Relaxed structures: Fm-3m Ir(100) on I4mm BaSrTi2O6(110) [perovskite (100)]

4 cells of Ir(100) on 1 of BaSrTi2O6(110), with [01-1] along [1-11]; the film is strained by +3.4% and +2.9% in the plane and −2.2% along its normal. The learned potential PET-MAD placed the film on the substrate, for up to three pairs of terminations. DFT then relaxed up to 6 Å on each side of the interface, with the rest of the substrate held and the rest of the film rigid, and the same atoms of each slab alone.

The strained slab of Fm-3m Ir(100) alone (Ir28), relaxed in r2SCAN+rVV10:
28
Lattice="5.5915 0 0 -0.0288 5.5914 0 0 0 25.6" pbc="T T F"
Ir 1.354 1.435 7.291
Ir 4.15 1.435 7.291
Ir 1.34 4.23 7.291
Ir 4.136 4.23 7.291
Ir 2.76 0.037 9.036
Ir 5.555 0.037 9.037
Ir 2.746 2.833 9.037
Ir 5.541 2.832 9.037
Ir 1.355 1.435 10.933
Ir 4.15 1.435 10.933
Ir 1.34 4.23 10.933
Ir 4.136 4.23 10.933
Ir 2.759 0.037 12.799
Ir 5.555 0.037 12.799
Ir 2.745 2.833 12.799
Ir 5.541 2.833 12.799
Ir 1.355 1.435 14.687
Ir 4.151 1.435 14.687
Ir 1.341 4.231 14.687
Ir 4.137 4.231 14.687
Ir 2.761 0.035 16.577
Ir 5.557 0.035 16.577
Ir 2.747 2.83 16.577
Ir 5.543 2.83 16.577
Ir 1.359 1.43 18.335
Ir 4.154 1.43 18.335
Ir 1.344 4.226 18.335
Ir 4.14 4.226 18.335
